Relaxed structures from a DFT study of these cases:
- interstitial H in PtAl2 (Fm-3m)
- a neutral Al vacancy in PtAl2 (Fm-3m)
- H trapped at a vacancy of Al in PtAl2 (Fm-3m)
- a neutral Pt vacancy in PtAl2 (Fm-3m)
- H trapped at a vacancy of Pt in PtAl2 (Fm-3m)
- H migration by the interstitial mechanism in PtAl2 (Fm-3m)

They can include metastable forms, forms that only their symmetry keeps from distorting, and reference structures, such as a clean host or a free molecule. Many lattices were held, and may come from another functional. Learned potentials proposed many of the starting structures, and made any amorphous part.

A supercell (64 Al, 1 H and 32 Pt atoms), relaxed in r2SCAN:
97
Lattice="0 -11.8049 0 -11.8049 0 0 0 0 -11.8049" pbc="T T T"
Pt -8.854 -2.952 -11.802
Al -10.397 -7.42 -10.4
Al -7.311 -7.417 -10.398
Al -10.331 -10.327 -10.336
Al -7.374 -10.325 -10.333
Al -4.423 -10.333 -10.34
Al -1.481 -10.334 -10.341
Al -4.414 -7.374 -10.333
Al -1.487 -7.376 -10.333
Al -10.313 -4.44 -10.313
Al -7.394 -4.439 -10.313
Al -4.428 -4.421 -10.33
Al -1.474 -4.422 -10.332
Al -10.325 -1.48 -10.326
Al -7.383 -1.48 -10.327
Al -4.427 -1.477 -10.327
Al -1.475 -1.477 -10.326
Pt -8.853 -11.795 -8.855
Pt -2.952 -11.802 -8.855
Pt -5.881 -8.861 -8.854
Pt -0.021 -8.864 -8.857
H -8.85 -7.63 -8.924
Pt -8.854 -5.991 -8.853
Pt -2.95 -5.895 -8.854
Pt -11.802 -2.952 -8.855
Pt -5.907 -2.95 -8.855
Al -10.332 -10.325 -7.378
Al -7.375 -10.324 -7.379
Al -4.422 -10.332 -7.37
Al -1.481 -10.332 -7.371
Al -4.414 -7.374 -7.376
Al -1.486 -7.377 -7.378
Al -10.309 -4.439 -7.398
Al -7.398 -4.439 -7.398
Al -4.429 -4.421 -7.38
Al -1.473 -4.422 -7.379
Al -10.326 -1.48 -7.384
Al -7.382 -1.48 -7.383
Al -4.427 -1.476 -7.383
Al -1.476 -1.476 -7.384
Al -10.392 -7.415 -7.319
Al -7.312 -7.413 -7.316
Pt -8.854 -8.86 -5.887
Pt -2.951 -8.857 -5.893
Pt -5.894 -5.889 -5.896
Pt -0.008 -5.89 -5.897
Pt -8.854 -2.949 -5.907
Pt -2.951 -2.942 -5.903
Pt -11.803 -0.006 -5.907
Pt -5.905 -0.006 -5.906
Al -10.338 -10.331 -4.426
Al -7.371 -10.331 -4.426
Al -4.429 -10.333 -4.429
Al -1.474 -10.335 -4.43
Al -10.332 -7.375 -4.418
Al -7.376 -7.375 -4.418
Al -4.426 -7.372 -4.426
Al -1.478 -7.371 -4.427
Al -10.33 -4.421 -4.432
Al -7.379 -4.421 -4.432
Al -4.422 -4.417 -4.424
Al -1.479 -4.417 -4.423
Al -10.325 -1.475 -4.429
Al -7.382 -1.476 -4.428
Al -4.429 -1.473 -4.43
Al -1.474 -1.472 -4.43
Pt -8.854 -11.801 -2.954
Pt -5.894 -8.856 -2.952
Pt -0.011 -8.857 -2.954
Pt -8.855 -5.896 -2.954
Pt -2.951 -5.897 -2.952
Pt -5.902 -2.943 -2.954
Pt 0 -2.941 -2.953
Pt -2.952 0.001 -2.954
Al -10.34 -10.333 -1.483
Al -7.368 -10.334 -1.483
Al -4.428 -10.334 -1.476
Al -1.474 -10.335 -1.476
Al -10.331 -7.377 -1.49
Al -7.377 -7.375 -1.489
Al -4.426 -7.372 -1.479
Al -1.478 -7.373 -1.479
Al -10.329 -4.422 -1.476
Al -7.379 -4.422 -1.476
Al -4.423 -4.417 -1.481
Al -1.479 -4.417 -1.482
Al -10.324 -1.476 -1.477
Al -7.383 -1.477 -1.478
Al -4.429 -1.473 -1.476
Al -1.475 -1.472 -1.477
Pt -8.853 -8.865 -0.027
Pt -2.952 -8.857 -0.011
Pt -5.895 -5.889 -0.009
Pt -0.008 -5.891 -0.01
Pt -2.952 -2.941 -0.003
Pt -11.803 -0.008 0
Pt -5.905 -0.007 0

A supercell (63 Al, 1 H and 32 Pt atoms), relaxed in r2SCAN:
96
Lattice="0 -11.8049 0 -11.8049 0 0 0 0 -11.8049" pbc="T T T"
Pt -2.948 -8.856 -11.798
Pt -0.004 -5.901 -11.803
Pt -8.843 -2.958 -11.796
Pt -2.975 -2.977 -11.792
Al -10.386 -10.373 -10.373
Al -1.45 -10.37 -10.369
Al -7.392 -10.334 -10.334
Al -4.418 -10.329 -10.329
Al -10.331 -7.387 -10.33
Al -7.38 -7.378 -10.346
Al -4.428 -7.379 -10.329
Al -1.478 -7.386 -10.334
Al -10.327 -4.431 -10.327
Al -7.372 -4.434 -10.322
Al -4.413 -4.418 -10.342
Al -1.461 -4.421 -10.337
Al -10.336 -1.492 -10.34
Al -7.374 -1.477 -10.331
Al -4.418 -1.454 -10.338
Al -1.499 -1.489 -10.332
Pt -2.948 -11.798 -8.856
Pt -5.91 -8.856 -8.855
Pt -0.006 -8.864 -8.864
Pt -2.946 -5.898 -8.862
Pt -0.001 -2.952 -8.861
Pt -5.89 -2.948 -8.862
Pt -8.871 -0.005 -8.866
Pt -8.855 -5.912 -8.847
Al -10.331 -10.33 -7.387
Al -7.38 -10.346 -7.378
Al -4.427 -10.329 -7.379
Al -1.478 -10.335 -7.386
Al -10.356 -7.373 -7.372
Al -7.376 -7.379 -7.378
Al -4.421 -7.38 -7.38
Al -1.468 -7.375 -7.375
Al -10.332 -4.427 -7.372
Al -7.385 -4.411 -7.377
Al -4.431 -4.432 -7.382
Al -1.477 -4.42 -7.378
Al -10.34 -1.476 -7.379
Al -7.383 -1.476 -7.379
Al -4.417 -1.473 -7.384
Al -1.478 -1.476 -7.382
Pt -2.946 -8.862 -5.897
Pt -8.855 -8.847 -5.912
Pt -5.911 -5.905 -5.905
Pt -0.011 -5.879 -5.879
Pt -2.957 -2.958 -5.913
Pt -8.875 -2.945 -5.888
Pt -5.889 -0.007 -5.894
Pt -0.004 0.001 -5.9
Al -10.327 -10.327 -4.431
Al -7.372 -10.322 -4.434
Al -4.412 -10.342 -4.417
Al -1.461 -10.338 -4.421
Al -10.332 -7.372 -4.427
Al -7.385 -7.377 -4.411
Al -4.431 -7.382 -4.432
Al -1.477 -7.378 -4.42
Al -10.376 -4.386 -4.386
Al -7.39 -4.428 -4.428
Al -4.428 -4.432 -4.432
Al -1.496 -4.402 -4.402
Al -10.341 -1.452 -4.414
Al -7.379 -1.476 -4.426
Al -4.423 -1.506 -4.423
Al -1.496 -1.472 -4.438
Pt -8.843 -11.796 -2.958
Pt -2.974 -11.793 -2.976
Pt -0.001 -8.861 -2.952
Pt -2.957 -5.913 -2.958
Pt -5.909 -2.955 -2.954
Pt -5.89 -8.862 -2.948
Pt -8.876 -5.888 -2.945
Pt -0.023 -2.929 -2.929
Al -10.336 -10.34 -1.492
Al -7.374 -10.331 -1.476
Al -4.418 -10.338 -1.454
Al -1.498 -10.332 -1.489
Al -10.34 -7.378 -1.476
Al -7.383 -7.379 -1.476
Al -4.416 -7.385 -1.473
Al -1.478 -7.382 -1.476
Al -10.341 -4.414 -1.451
Al -7.38 -4.427 -1.476
Al -4.423 -4.424 -1.506
Al -1.496 -4.438 -1.472
Al -10.247 -1.498 -1.498
Al -7.365 -1.475 -1.475
Al -4.402 -1.48 -1.479
H -0.294 -1.304 -1.307
Pt -0.033 -0.076 -0.076
Pt -8.871 -8.866 -0.005
Pt -5.889 -5.895 -0.007
Pt -5.9 0 0

A supercell (64 Al, 1 H and 31 Pt atoms), relaxed in r2SCAN:
96
Lattice="0 -11.8049 0 -11.8049 0 0 0 0 -11.8049" pbc="T T T"
Pt -2.905 -8.908 -11.798
Pt -2.904 -2.898 -11.798
H -0.813 -11.797 -11.066
Al -1.536 -10.376 -10.278
Al -10.269 -10.291 -10.304
Al -7.358 -10.33 -10.34
Al -4.431 -10.339 -10.328
Al -10.337 -7.372 -10.332
Al -7.384 -7.382 -10.349
Al -4.407 -7.389 -10.35
Al -1.467 -7.38 -10.339
Al -10.337 -4.435 -10.333
Al -7.384 -4.426 -10.35
Al -4.407 -4.418 -10.35
Al -1.468 -4.428 -10.339
Al -10.266 -1.516 -10.305
Al -7.359 -1.478 -10.34
Al -4.433 -1.47 -10.329
Al -1.532 -1.428 -10.282
Pt -0.009 -8.917 -8.908
Pt -5.901 -8.846 -8.861
Pt -8.853 -5.903 -8.859
Pt -2.94 -5.904 -8.865
Pt -5.902 -2.962 -8.861
Pt -0.01 -2.89 -8.909
Pt -8.866 0 -8.886
Pt -3.016 -0.004 -8.791
Al -10.337 -10.338 -7.38
Al -7.386 -10.335 -7.387
Al -4.454 -10.308 -7.351
Al -1.479 -10.341 -7.377
Al -10.354 -7.396 -7.411
Al -7.385 -7.382 -7.386
Al -4.42 -7.373 -7.386
Al -1.454 -7.393 -7.402
Al -10.355 -4.412 -7.411
Al -7.384 -4.427 -7.386
Al -4.42 -4.435 -7.386
Al -1.454 -4.415 -7.402
Al -10.336 -1.469 -7.381
Al -7.387 -1.472 -7.387
Al -1.478 -1.468 -7.375
Al -4.456 -1.501 -7.35
Pt -8.863 -8.853 -5.909
Pt -2.943 -8.846 -5.905
Pt -11.802 -5.904 -5.915
Pt -5.903 -5.905 -5.904
Pt -8.863 -2.955 -5.911
Pt -2.944 -2.962 -5.905
Pt -11.798 -0.002 -5.904
Pt -5.916 -0.001 -5.889
Al -10.33 -10.333 -4.434
Al -7.384 -10.324 -4.422
Al -4.416 -10.336 -4.418
Al -1.465 -10.331 -4.448
Al -10.34 -7.383 -4.429
Al -7.38 -7.387 -4.426
Al -4.419 -7.382 -4.423
Al -1.454 -7.383 -4.422
Al -10.338 -4.426 -4.429
Al -7.381 -4.422 -4.426
Al -4.42 -4.426 -4.424
Al -1.454 -4.425 -4.423
Al -10.33 -1.475 -4.435
Al -7.384 -1.484 -4.423
Al -4.416 -1.471 -4.419
Al -1.465 -1.478 -4.447
Pt -8.852 -5.906 -2.956
Pt -2.946 -5.903 -2.957
Pt -11.795 -8.88 -2.927
Pt -5.896 -8.853 -2.944
Pt -5.896 -2.955 -2.945
Pt -11.793 -2.929 -2.928
Pt -8.862 -0.002 -2.944
Pt -2.918 -0.001 -2.937
Al -10.318 -10.344 -1.486
Al -7.371 -10.332 -1.477
Al -4.427 -10.338 -1.469
Al -1.506 -10.287 -1.534
Al -10.33 -7.377 -1.476
Al -7.378 -7.381 -1.469
Al -4.397 -7.392 -1.456
Al -1.474 -7.37 -1.47
Al -10.329 -4.433 -1.477
Al -7.377 -4.427 -1.471
Al -4.397 -4.415 -1.456
Al -1.474 -4.437 -1.47
Al -10.318 -1.465 -1.486
Al -7.37 -1.475 -1.477
Al -4.427 -1.47 -1.47
Al -1.507 -1.522 -1.538
Pt -8.875 -8.877 -0.011
Pt -11.802 -5.904 -0.003
Pt -5.893 -5.904 -0.006
Pt -8.874 -2.932 -0.013
Pt -5.904 -0.001 -0.009
